Relaxed structures from a DFT study of interstitial O in a stack of monoclinic HfO2(001) between TaN(001) electrodes

They can include metastable forms and reference structures, such as a clean host or a free molecule. Learned potentials proposed many of the starting structures, and made any amorphous part.

A periodic cell (Hf60N65O121Ta65), relaxed in r2SCAN:
311
Lattice="11.465 0 0 0.1213 11.555 0 -0.4724 -0.1275 27.6599" pbc="T T T"
Ta 7.626 6.775 0.048
Ta 5.319 8.227 0.004
N 7.393 8.989 0.037
Ta 2.688 10.208 0.043
Ta 11.373 0.114 0.085
Ta 4.274 1.252 0.128
Ta 8.787 2.301 0.06
Ta 1.772 3.262 0.104
N 3.882 3.501 0.058
Ta 6.014 3.774 0.145
Ta 10.239 4.689 0.139
N 0.967 5.237 0.145
Ta 0.978 7.428 0.148
Ta 9.725 9.322 0.112
Ta 6.769 11.193 0.062
N 9.269 11.525 0.114
N 8.108 4.419 0.173
Ta 3.182 5.755 0.242
N 3.101 7.949 0.242
Ta 5.819 6.415 2.037
Ta 9.974 7.342 2.04
Ta 0.312 9.762 2.049
Ta 6.22 1.677 2.071
Ta 10.701 2.687 2.059
Ta 4.642 10.728 2.085
Ta 9.26 0.047 2.243
N 11.404 0.519 2.168
Ta 2.146 0.689 2.169
N 8.429 2.038 2.201
N 1.473 3.038 2.201
Ta 3.608 3.733 2.228
N 10.363 4.991 2.227
N 7.977 6.618 2.169
N 5.154 8.534 2.18
Ta 7.391 8.826 2.234
N 2.502 9.986 2.194
N 6.95 11.093 2.189
N 4.098 1.505 2.345
N 6.01 3.998 2.252
Ta 1.151 5.3 2.308
N 3.898 5.837 2.266
N 0.615 7.572 2.316
Ta 2.784 7.694 2.286
N 9.523 9.492 2.316
Ta 8.235 4.203 2.353
N 1.952 0.999 4.336
N 6.375 1.821 4.34
N 10.934 2.598 4.315
Ta 10.14 4.54 4.31
N 8.087 5.01 4.302
Ta 7.806 7.017 4.311
N 10.004 7.332 4.316
N 7.48 9.244 4.295
N 0.461 9.753 4.269
N 4.656 10.481 4.26
N 8.795 0.041 4.423
Ta 11.143 0.436 4.368
Ta 8.576 2.184 4.415
Ta 1.721 3.29 4.363
N 3.943 3.552 4.35
Ta 6.22 3.951 4.364
N 0.662 5.18 4.356
Ta 3.376 5.8 4.392
N 5.617 6.234 4.361
N 3.02 8.049 4.415
Ta 5.374 8.397 4.375
Ta 9.762 9.6 4.44
Ta 2.557 10.362 4.352
Ta 6.697 11.218 4.448
Ta 4.247 1.203 4.494
Ta 0.782 7.34 4.482
Ta 8.187 4.312 6.299
N 10.366 4.682 6.428
N 8.023 6.675 6.447
Ta 7.286 8.79 6.37
N 0.161 0.683 6.487
Ta 2.303 0.814 6.516
Ta 10.572 2.507 6.543
N 1.475 3.05 6.491
Ta 3.601 3.872 6.486
N 5.997 4.052 6.529
Ta 1.052 5.21 6.452
N 3.809 6.007 6.542
Ta 10.146 6.915 6.52
Ta 2.708 7.812 6.526
N 0.579 8 6.512
N 5.02 8.474 6.512
N 9.501 9.3 6.539
Ta 0.169 10.057 6.461
N 2.478 10.128 6.482
Ta 4.733 10.636 6.497
N 7.049 11.002 6.547
Ta 9.021 0.025 6.628
Ta 6.289 1.596 6.607
N 4.181 1.875 6.576
Ta 5.83 6.35 6.64
N 8.362 2.214 6.65
N 8.156 4.451 8.51
Ta 10.196 4.973 8.539
Ta 3.038 5.847 8.544
Ta 0.611 7.229 8.521
Ta 11.166 0.519 8.559
Ta 4.333 0.916 8.579
Ta 1.918 3.203 8.586
N 3.879 3.815 8.621
Ta 6.046 4.223 8.647
Ta 7.728 6.624 8.649
Ta 5.439 8.365 8.586
N 7.41 8.858 8.58
Ta 9.61 9.481 8.619
N 0.149 9.797 8.631
Ta 2.129 10.374 8.578
N 4.768 10.379 8.607
N 2.084 1.011 8.676
Ta 8.488 1.948 8.744
N 9.908 7.165 8.665
N 2.648 8.123 8.748
Ta 6.944 11.102 8.655
N 10.523 2.736 8.774
N 0.955 5.085 8.772
N 6.312 1.786 8.887
N 5.461 6.228 8.933
N 9.006 -0.039 8.986
O 0.025 1.269 10.647
O 10.071 5.038 10.581
O 5.143 8.247 10.624
O 1.756 10.19 10.64
O 4.204 0.08 10.689
O 2.362 3.076 10.666
O 6.342 4.209 10.743
O 3.161 6.161 10.703
O 0.44 7.395 10.659
O 9.495 8.929 10.656
O 6.883 10.699 10.672
Hf 2.285 8.146 10.821
O 7.704 6.7 10.863
Hf 10.512 3.095 11.017
Hf 5.756 6.21 11.138
Hf 9.943 6.952 11.444
Hf 3.393 1.612 11.554
Hf 5.104 10.019 11.622
Hf 7.172 2.574 11.692
Hf 8.437 10.113 11.818
Hf 2.499 4.684 11.937
Hf 0.537 11.333 11.88
O 5.204 2.171 12.177
O 0.518 4.318 12.227
O 9.978 11.273 12.182
O 3.363 9.031 12.312
O 9.172 2.794 12.606
O 2.176 0.478 12.747
O 4.469 5.017 12.712
O 6.736 9.652 12.943
O 7.54 0.649 12.992
O 9.714 5.523 13.109
O 5.667 7.184 13.06
O 2.966 2.96 13.198
O 9.03 8.398 13.162
O 0.837 9.717 13.164
O 6.899 3.651 13.449
O -0.061 1.211 13.541
O 2.187 6.028 13.483
O 4.622 10.895 13.464
Hf 9.402 0.935 13.944
Hf 0.14 5.558 13.917
Hf 4.905 3.284 14
Hf 2.723 10.109 13.995
Hf 7.209 7.903 14.115
Hf 8.625 4.288 14.327
Hf 4.055 6.521 14.305
Hf 10.897 8.761 14.288
Hf 1.61 1.918 14.45
Hf 6.381 11.266 14.436
O 9.878 10.611 14.688
O 0.762 3.731 14.837
O 7.707 6.075 14.792
O 3.256 8.364 14.822
O 5.428 1.532 14.877
O 9.479 2.56 15.322
O 4.957 4.895 15.344
O 0.351 7.173 15.327
O 2.578 0.246 15.375
O 7.236 9.52 15.418
O 10.26 5.093 15.647
O 7.942 0.51 15.656
O 3.403 2.818 15.714
O 5.732 7.437 15.691
O 1.211 9.703 15.654
O 2.969 6.203 16.144
O 9.761 8.471 16.098
O 7.501 3.918 16.176
O 5.263 10.865 16.193
O 0.63 1.611 16.27
Hf 4.267 1.144 16.638
Hf 11.176 3.425 16.609
Hf 6.603 5.721 16.611
Hf 2.058 8.019 16.561
Hf 8.963 10.349 16.57
Hf 7.993 2.142 17.022
Hf 3.432 4.451 17.035
Hf 10.324 6.726 16.985
Hf 5.784 9.073 17.036
Hf 1.255 11.326 17.005
O 10.697 11.089 17.323
O 8.326 6.395 17.418
O 3.783 8.716 17.428
O 6.011 1.755 17.505
O 1.445 4.097 17.458
O 0.752 7.012 17.934
O 2.997 0.097 17.993
O 9.887 2.385 18
O 5.334 4.714 18.012
O 7.674 9.335 17.96
O 8.307 0.252 18.244
O 1.503 9.469 18.217
O 3.749 2.573 18.329
O 10.625 4.841 18.267
O 6.078 7.171 18.323
O 3.069 5.504 18.845
O 9.964 7.688 18.831
O 5.41 10.15 18.839
O 0.749 0.791 18.916
O 7.636 3.188 18.87
Hf 10.211 0.503 19.204
Hf 1.051 5.177 19.245
Hf 7.969 7.428 19.235
Hf 3.402 9.784 19.182
Hf 5.63 2.858 19.293
Hf 0.24 8.437 19.576
Hf 7.147 10.832 19.594
Hf 2.461 1.604 19.692
Hf 9.389 3.829 19.658
Hf 4.8 6.142 19.691
O 10.572 10.13 19.812
O 8.455 5.625 20.087
O 3.964 7.992 20.064
O 6.225 1.134 20.201
O 1.542 3.426 20.157
O 1.169 6.805 20.528
O 7.984 9.127 20.494
O 10.275 2.15 20.649
O 3.51 11.455 20.579
O 5.695 4.472 20.677
O 1.936 9.374 20.735
O 8.709 0.109 20.851
O 10.965 4.744 20.892
O 4.173 2.46 20.972
O 6.522 7.001 21.005
O 1.499 1.333 21.525
O 3.628 5.8 21.478
O 10.679 8.117 21.501
O 6.093 10.551 21.458
O 8.249 3.438 21.615
Hf 9.694 9.857 21.736
Hf 2.739 7.639 21.763
Hf 0.4 3.074 21.902
Hf 7.408 5.263 21.9
Hf 5.095 0.827 21.971
Hf 6.44 8.749 22.149
O 0.015 10.857 22.118
Hf 2.101 10.988 22.1
Hf 8.701 1.573 22.261
Hf 4.252 4.151 22.44
Hf 10.851 6.288 22.438
O 4.505 8.197 22.736
O 2.263 3.412 22.999
O 8.908 6.009 22.966
O 8.294 8.911 22.986
O 6.837 1.308 23.101
O 1.503 6.712 23.204
O 2.27 9.139 23.244
O 3.97 11.23 23.175
O 10.421 2.021 23.348
O 5.932 5.061 23.287
O 0.023 4.511 23.367
O 9.159 11.29 23.433
O 4.606 2.31 23.539
O 1.529 0.454 23.985
Hf 11.048 -0.061 24.071
O 6.136 9.487 24.071
O 3.593 5.062 24.337
O 10.815 7.093 24.32
Hf 4.097 9.393 24.398
Hf 2.712 1.934 24.491
O -0.309 9.63 24.487
Hf 1.608 5.036 24.571
Hf 1.062 8.284 24.725
Hf 7.939 10.124 24.657
Hf 6.103 1.818 25.152
Hf 5.307 5.767 25.346
Hf 10.156 2.723 25.536
O 1.321 3.115 25.514
Hf 9.221 6.699 25.456
O 4.58 7.767 25.542
O 8.183 2.219 25.553
O 7.221 6.393 25.569
O 4.081 1.252 25.728
O 5.692 3.736 25.732
O 9.847 4.735 25.673
O 8.901 8.821 25.719
O 2.431 9.559 25.673
O 6.734 11.398 25.654
O 10.667 0.67 25.819
O 1.481 6.57 25.901
N 0.035 9.403 27.425
N 6.095 1.617 27.525
N 5.027 5.839 27.513
N 9.496 6.859 27.546
N 4.346 10.402 27.506
N 1.602 0.774 27.639
N 10.557 2.518 27.587

A periodic cell (Hf60N65O121Ta65), relaxed in r2SCAN:
311
Lattice="11.465 0 0 0.1213 11.555 0 -0.4724 -0.1275 27.6599" pbc="T T T"
Ta 8.826 2.355 0.028
Ta 5.351 8.243 0
N 7.393 8.998 0.045
N 9.179 0.005 0.06
Ta 11.325 0.122 0.079
N 3.853 3.545 0.1
Ta 6.016 3.821 0.132
Ta 10.237 4.752 0.148
Ta 7.634 6.78 0.051
Ta 9.697 9.319 0.105
Ta 2.748 10.131 0.066
Ta 6.783 11.245 0.052
Ta 4.417 1.333 0.154
Ta 1.695 3.454 0.151
N 8.108 4.443 0.177
N 0.923 5.385 0.159
Ta 3.191 5.808 0.235
Ta 0.963 7.501 0.156
N 3.093 7.994 0.244
Ta 10.711 2.736 2.037
Ta 5.823 6.43 2.045
Ta 9.964 7.365 2.047
N 11.404 0.58 2.141
Ta 2.159 0.702 2.091
Ta 6.273 1.712 2.076
Ta 0.301 9.808 2.077
Ta 4.621 10.74 2.092
Ta 9.272 0.067 2.215
N 8.472 2.071 2.185
N 1.483 3.072 2.215
N 6.02 4.018 2.246
N 10.359 5.043 2.241
N 7.974 6.643 2.175
N 5.156 8.55 2.184
Ta 7.395 8.851 2.244
N 2.487 10.004 2.246
N 6.953 11.118 2.191
N 4.132 1.518 2.334
Ta 3.61 3.763 2.259
Ta 1.139 5.341 2.318
N 3.901 5.851 2.264
N 0.61 7.619 2.319
Ta 2.782 7.711 2.3
N 9.519 9.518 2.305
Ta 8.247 4.228 2.357
N 1.971 0.98 4.279
N 6.388 1.845 4.339
N 10.94 2.618 4.303
Ta 10.154 4.563 4.318
N 8.098 5.032 4.304
Ta 7.806 7.036 4.314
N 10.009 7.359 4.32
N 7.486 9.265 4.303
N 0.474 9.771 4.287
N 4.667 10.506 4.269
N 8.8 0.061 4.398
Ta 11.161 0.455 4.361
Ta 8.596 2.206 4.419
Ta 1.733 3.296 4.353
N 3.965 3.57 4.359
Ta 6.235 3.969 4.367
N 0.689 5.198 4.363
Ta 3.377 5.823 4.397
N 5.618 6.25 4.363
N 3.038 8.059 4.424
Ta 5.377 8.415 4.378
Ta 9.762 9.62 4.432
Ta 2.569 10.38 4.392
Ta 4.261 1.226 4.498
Ta 0.784 7.375 4.494
Ta 6.707 11.244 4.453
Ta 8.199 4.335 6.301
N 10.38 4.684 6.436
N 8.032 6.692 6.449
Ta 7.29 8.806 6.375
N 0.2 0.699 6.473
Ta 2.32 0.829 6.507
Ta 10.584 2.506 6.544
N 1.491 3.061 6.489
Ta 3.608 3.89 6.479
N 6.01 4.066 6.53
Ta 1.059 5.223 6.454
Ta 10.153 6.924 6.519
Ta 2.71 7.824 6.533
N 0.579 8.021 6.525
N 5.021 8.482 6.519
N 9.502 9.316 6.538
Ta 0.155 10.081 6.461
N 2.48 10.138 6.497
Ta 4.748 10.646 6.505
Ta 9.017 0.04 6.612
Ta 6.3 1.616 6.6
N 4.196 1.892 6.58
N 3.816 6.022 6.552
Ta 5.837 6.362 6.639
N 7.05 11.012 6.556
N 8.368 2.239 6.652
N 8.162 4.464 8.512
Ta 10.2 4.98 8.544
Ta 0.615 7.237 8.526
Ta 11.182 0.533 8.552
Ta 4.343 0.931 8.578
Ta 1.919 3.219 8.587
N 3.885 3.822 8.613
Ta 3.043 5.851 8.552
Ta 5.45 8.375 8.592
N 7.42 8.868 8.583
Ta 9.618 9.495 8.622
N 0.159 9.816 8.628
Ta 2.151 10.386 8.582
N 4.768 10.386 8.614
N 2.098 1.023 8.67
Ta 8.502 1.955 8.742
Ta 6.062 4.234 8.65
Ta 7.736 6.636 8.654
N 9.915 7.173 8.663
Ta 6.944 11.11 8.663
N 10.531 2.747 8.776
N 0.962 5.097 8.773
N 2.647 8.129 8.756
N 6.325 1.79 8.876
N 5.469 6.236 8.934
N 9.012 -0.03 8.967
O 0.031 1.267 10.639
O 10.077 5.038 10.581
O 5.159 8.251 10.627
O 1.768 10.203 10.631
O 4.219 0.094 10.687
O 2.371 3.076 10.658
O 6.344 4.208 10.737
O 3.165 6.168 10.704
O 0.44 7.403 10.659
O 9.5 8.937 10.651
O 6.897 10.703 10.672
Hf 2.284 8.154 10.831
O 7.708 6.699 10.857
Hf 10.53 3.101 11.038
Hf 5.759 6.21 11.146
Hf 9.947 6.954 11.458
Hf 3.394 1.612 11.56
Hf 5.11 10.026 11.624
Hf 7.178 2.568 11.701
Hf 8.442 10.108 11.831
Hf 2.507 4.685 11.939
Hf 0.535 11.337 11.887
O 5.208 2.171 12.176
O 0.522 4.304 12.216
O 9.979 11.276 12.173
O 3.373 9.035 12.306
O 9.181 2.789 12.605
O 2.179 0.478 12.747
O 4.474 5.015 12.707
O 6.736 9.648 12.945
O 7.542 0.65 12.99
O 9.718 5.515 13.11
O 5.676 7.177 13.058
O 9.032 8.382 13.148
O 0.843 9.706 13.147
O 2.969 2.96 13.195
O 6.903 3.649 13.445
O -0.059 1.196 13.54
O 2.188 6.015 13.484
O 4.622 10.899 13.459
Hf 0.142 5.545 13.926
Hf 9.401 0.925 13.951
Hf 4.908 3.274 14.005
Hf 2.723 10.103 13.999
Hf 7.214 7.893 14.121
Hf 8.627 4.28 14.338
Hf 4.062 6.514 14.312
Hf 10.903 8.755 14.289
Hf 6.38 11.259 14.445
Hf 1.616 1.91 14.455
O 9.869 10.593 14.673
O 0.747 3.714 14.82
O 7.714 6.069 14.798
O 3.257 8.356 14.812
O 5.438 1.529 14.882
O 9.477 2.548 15.318
O 4.96 4.881 15.342
O 0.35 7.158 15.312
O 2.575 0.229 15.373
O 7.231 9.508 15.416
O 10.261 5.078 15.649
O 1.202 9.685 15.641
O 7.943 0.495 15.656
O 3.4 2.801 15.702
O 5.729 7.422 15.684
O 2.979 6.196 16.14
O 9.749 8.45 16.08
O 7.496 3.901 16.174
O 5.259 10.853 16.185
O 0.634 1.601 16.269
Hf 4.264 1.131 16.646
Hf 11.171 3.41 16.615
Hf 6.599 5.707 16.619
Hf 2.06 8.006 16.561
Hf 8.955 10.332 16.573
Hf 7.987 2.129 17.034
Hf 3.433 4.435 17.035
Hf 10.321 6.715 16.983
Hf 5.781 9.058 17.04
Hf 1.247 11.309 17.009
O 10.689 11.066 17.308
O 1.441 4.106 17.422
O 8.331 6.352 17.427
O 3.78 8.703 17.422
O 6.009 1.727 17.52
O 0.748 6.998 17.913
O 2.993 0.082 17.987
O 9.886 2.368 17.989
O 5.339 4.691 18.013
O 7.671 9.322 17.952
O 8.303 0.238 18.245
O 1.504 9.45 18.205
O 3.74 2.556 18.31
O 10.626 4.819 18.28
O 6.085 7.154 18.309
O 3.071 5.47 18.838
O 9.961 7.684 18.81
O 5.404 10.145 18.827
O 0.737 0.746 18.906
O 7.639 3.174 18.88
Hf 10.204 0.486 19.206
Hf 1.057 5.147 19.241
Hf 7.972 7.393 19.235
Hf 3.396 9.77 19.189
Hf 5.616 2.838 19.308
Hf 0.246 8.413 19.566
Hf 7.133 10.822 19.601
Hf 2.452 1.583 19.69
Hf 9.392 3.806 19.673
Hf 4.803 6.113 19.701
O 10.582 10.109 19.812
O 1.474 3.363 20.086
O 8.491 5.614 20.124
O 3.975 7.98 20.051
O 6.239 1.135 20.237
O 1.194 6.791 20.481
O 7.975 9.098 20.473
O 10.239 2.121 20.634
O 3.505 11.437 20.577
O 5.71 4.434 20.686
O 1.936 9.35 20.729
O 8.71 0.062 20.851
O 4.115 2.431 20.934
O 10.988 4.726 20.933
O 6.526 6.972 20.974
O 6.094 10.52 21.441
O 1.459 1.3 21.524
O 3.672 5.797 21.451
O 10.641 8.044 21.473
O 8.231 3.411 21.654
Hf 2.733 7.585 21.736
Hf 9.668 9.797 21.704
Hf 0.433 3.06 21.932
Hf 7.381 5.238 21.914
Hf 5.072 0.823 21.99
Hf 6.42 8.715 22.121
Hf 2.114 10.977 22.114
O 0.009 10.731 22.164
Hf 8.68 1.537 22.253
Hf 4.197 4.087 22.479
Hf 10.803 6.236 22.459
O 4.503 8.133 22.727
O 2.184 3.687 22.805
O 8.869 5.995 23.031
O 8.267 8.877 22.976
O 6.892 1.124 23.14
O 4.006 11.117 23.134
O 1.443 6.635 23.159
O 2.258 9.065 23.234
O 10.399 1.965 23.347
O 5.927 5.153 23.303
O 4.855 2.374 23.415
O 9.165 11.217 23.428
O -0.124 4.434 23.486
O 1.509 0.311 23.948
O 6.113 9.449 24.05
Hf 11.115 11.416 24.052
O 3.612 5.067 24.342
O 10.79 7.156 24.298
Hf 4.086 9.364 24.344
Hf 1.628 4.958 24.491
Hf 7.866 10.145 24.621
Hf 1.077 8.236 24.711
O -0.261 9.643 24.709
Hf 6.022 1.838 25.083
Hf 5.309 5.779 25.286
Hf 10.205 2.837 25.432
Hf 9.19 6.763 25.413
O 8.256 2.231 25.536
Hf 2.006 1.282 25.599
O 1.181 3.16 25.574
O 7.211 6.425 25.586
O 4.598 7.775 25.572
O 3.999 1.344 25.684
O 5.716 3.762 25.738
O 9.8 4.797 25.708
O 8.851 8.87 25.707
O 2.459 9.583 25.663
O 6.681 11.418 25.653
O -0.339 0.836 25.785
O 1.521 6.555 25.863
N 6.142 1.666 27.525
N 10.563 2.618 27.518
N 5.023 5.866 27.509
N 9.471 6.913 27.531
N 0.028 9.457 27.48
N 4.37 10.442 27.54
N 1.687 0.865 27.607
